Relaxed point defects in VCu2Te4Cs (Pma2)

Each is one defect in a periodic cell, named by the atoms that it adds and removes. Nearby atoms may have rearranged, and its site needn't be the most stable one. Unless it was free, the lattice is the bulk crystal's, which may come from another functional.

One Cu vacancy (Cs8Cu15Te32V8), relaxed in r2SCAN:
63
Lattice="0 0 -11.7967 0 -11.797 0 -16.4058 -11.797 -11.7967" pbc="T T T"
Te -14.935 -22.173 -22.209
Te -14.89 -16.244 -22.169
Cu -16.39 -11.812 -20.68
Te -14.921 -19.127 -19.15
Te -14.906 -13.243 -19.138
V -8.211 -17.698 -17.686
Cu -8.203 -14.746 -17.681
V -8.195 -11.794 -17.686
Cu -8.203 -8.848 -17.69
Te -14.906 -22.171 -16.268
Te -14.891 -16.255 -16.275
Cs -12.374 -19.17 -16.163
Te -9.716 -16.26 -16.247
Cs -12.325 -13.269 -16.22
Te -6.69 -13.232 -16.247
Te -9.706 -10.361 -16.249
Te -6.699 -7.334 -16.249
Cu -16.4 -17.673 -14.753
Cu -8.207 -17.696 -14.744
Cu -8.199 -11.796 -14.744
Te -14.883 -13.272 -13.267
Te -15.031 -19.176 -13.206
Te -6.71 -16.26 -13.22
Te -9.695 -13.232 -13.22
Te -6.704 -10.355 -13.223
Te -9.701 -7.341 -13.223
V -8.208 -17.697 -11.785
Cu -8.203 -14.746 -11.779
V -16.383 -11.83 -11.818
V -8.198 -11.796 -11.785
Cu -8.203 -8.848 -11.783
Cs -12.385 -19.19 -10.363
Te -9.72 -16.262 -10.352
Te -6.686 -13.23 -10.352
Cs -4.021 -10.303 -10.363
Te -1.471 -7.32 -10.412
Te -1.516 -1.452 -10.372
Cs -12.355 -13.247 -10.334
Te -9.703 -10.363 -10.344
Te -6.702 -7.333 -10.344
Cs -4.051 -4.448 -10.334
Cu -0.015 -5.883 -8.883
Cu -8.219 -17.699 -8.843
Cu -8.187 -11.793 -8.843
Te -1.485 -10.365 -7.353
Te -6.715 -16.262 -7.328
Te -9.69 -13.231 -7.328
Te -6.69 -10.357 -7.319
Te -9.715 -7.338 -7.319
Te -1.5 -4.452 -7.341
Cu 0 -8.848 -5.908
V 0.001 -5.889 -5.914
Cu 0 -2.949 -5.905
V -0.001 -0.009 -5.914
Te -1.5 -7.322 -4.472
Te -1.515 -1.44 -4.478
Cs -4.032 -10.323 -4.366
Cs -4.081 -4.426 -4.424
Cu -0.006 -0.023 -2.957
Te -1.523 -4.424 -1.47
Te -1.375 -10.317 -1.41
V -0.022 -5.865 -0.021
Cu 0 -2.949 -0.02
